Relaxed surfaces of CaSnTe2 (P4/mmm)

Miller indices refer to the conventional cell with roughly a = 4.5 Å, c = 6.4 Å. A slab's termination, or an adsorbate's site, needn't be the most stable one. Unless it was free, the lattice is the bulk crystal's, which may come from another functional.

A (001) slab (2 Ca, 2 Sn and 4 Te atoms), relaxed in r2SCAN+rVV10 with the first 4 atoms held:
8
Lattice="4.4884 0 0 0 4.4884 0 0 0 24.562" pbc="T T F"
Te 0 0 10.691
Sn 2.244 2.244 10.691
Ca 0 0 13.871
Te 2.244 2.244 13.871
Te 2.244 2.244 7.464
Ca 0 0 7.635
Sn 2.244 2.244 16.871
Te 0 0 16.981

A (110) slab (5 Ca, 5 Sn and 10 Te atoms), relaxed in r2SCAN+rVV10:
20
Lattice="6.3614 0 0 0 6.3476 0 0 0 27.7152" pbc="T T F"
Te 3.181 0 7.532
Te 0 3.174 7.481
Ca 0 0 7.636
Sn 3.181 3.174 7.706
Sn 3.181 0 10.594
Ca 0 3.174 10.642
Te 0 0 10.714
Te 3.181 3.174 10.674
Ca 0 0 13.858
Te 3.181 0 13.858
Te 0 3.174 13.858
Sn 3.181 3.174 13.858
Te 0 0 17.001
Te 3.181 3.174 17.042
Sn 3.181 0 17.121
Ca 0 3.174 17.073
Sn 3.181 3.174 20.009
Ca 0 0 20.08
Te 3.181 0 20.184
Te 0 3.174 20.234

A (001) slab (4 Ca, 4 Sn and 8 Te atoms), relaxed in r2SCAN+rVV10:
16
Lattice="4.4884 0 0 0 8.9769 0 0 0 27.7427" pbc="T T F"
Te 0 0.015 7.499
Sn 2.244 7.097 7.491
Te 2.244 6.622 10.486
Ca 0 8.906 10.579
Te 2.244 2.214 10.756
Ca 0 4.406 10.848
Sn 2.244 2.278 13.749
Te 0 8.857 13.806
Te 0 4.369 13.936
Sn 2.244 6.766 13.994
Ca 0 8.894 16.894
Te 2.244 6.702 16.986
Ca 0 4.418 17.163
Te 2.244 2.134 17.257
Te 0 4.504 20.243
Sn 2.244 2.609 20.252

A (114) slab (8 Ca, 8 Sn and 16 Te atoms), relaxed in r2SCAN+rVV10:
32
Lattice="6.3476 0 0 0 14.1998 0 0 0 24.9728" pbc="T T F"
Te 0 7.12 7.467
Te 3.174 14.179 7.512
Sn 3.174 6.99 7.687
Ca 0 14.167 7.795
Te 3.174 4.345 8.821
Sn 0 4.606 8.858
Te 0 11.365 8.949
Ca 3.174 11.468 9.089
Sn 3.174 1.289 10.219
Te 3.174 8.522 10.248
Ca 0 8.454 10.257
Te 0 1.396 10.44
Sn 0 12.836 11.636
Te 0 5.626 11.657
Ca 3.174 5.654 11.667
Te 3.174 12.884 11.805
Te 0 9.853 13.168
Ca 0 2.883 13.306
Te 3.174 2.911 13.316
Sn 3.174 9.901 13.337
Te 3.174 7.141 14.532
Te 0 0.015 14.725
Ca 3.174 0.083 14.716
Sn 0 7.249 14.754
Ca 0 11.269 15.883
Te 3.174 11.372 16.024
Sn 3.174 3.931 16.114
Te 0 4.192 16.152
Ca 3.174 8.57 17.177
Sn 0 1.547 17.286
Te 3.174 1.417 17.506
Te 0 8.558 17.461

A (210) slab (14 Ca, 14 Sn and 28 Te atoms), relaxed in r2SCAN+rVV10:
56
Lattice="10.0364 0 0 0 12.7227 0 0 0 29.071" pbc="T T F"
Te 1.064 12.664 7.491
Sn 1.026 9.874 7.665
Te 3.867 9.45 8.38
Te 3.974 3.244 8.536
Ca 3.914 12.677 8.593
Ca 4.226 6.339 8.741
Te 6.951 12.648 9.442
Te 7.103 6.245 9.514
Sn 6.765 3.285 9.6
Sn 6.938 9.723 9.619
Ca 9.983 12.718 10.381
Te 0.032 3.199 10.531
Te 9.959 9.498 10.488
Ca 9.94 6.312 10.718
Sn 2.93 3.231 11.388
Te 2.957 6.301 11.509
Sn 3.038 9.626 11.494
Te 2.97 12.658 11.538
Te 6.001 9.497 12.399
Ca 6.031 12.66 12.428
Te 6.07 3.141 12.513
Ca 6.033 6.314 12.523
Sn 9.084 3.266 13.337
Te 9.036 12.661 13.516
Te 9.009 6.281 13.618
Sn 9.145 9.681 13.555
Te 1.973 9.511 14.469
Ca 2.001 12.682 14.511
Te 2.042 3.15 14.602
Ca 2.014 6.321 14.56
Sn 4.906 3.319 15.516
Te 5.042 12.642 15.453
Te 5.015 6.3 15.555
Sn 4.967 9.627 15.734
Ca 8.018 12.675 16.548
Ca 8.02 6.298 16.643
Te 7.981 9.502 16.558
Te 8.05 3.136 16.672
Te 1.044 6.297 17.533
Sn 0.976 3.264 17.577
Te 1.057 12.662 17.562
Sn 1.085 9.592 17.683
Ca 4.111 12.673 18.353
Te 3.982 9.56 18.54
Te 4.092 3.136 18.583
Ca 4.068 6.356 18.69
Sn 7.113 3.362 19.452
Sn 7.286 9.647 19.471
Te 7.1 6.287 19.629
Te 6.948 12.606 19.557
Ca 9.825 12.7 20.33
Ca 0.101 6.316 20.478
Te 0.041 9.606 20.535
Te 0.148 3.089 20.691
Sn 2.988 3.512 21.406
Te 2.951 6.302 21.58
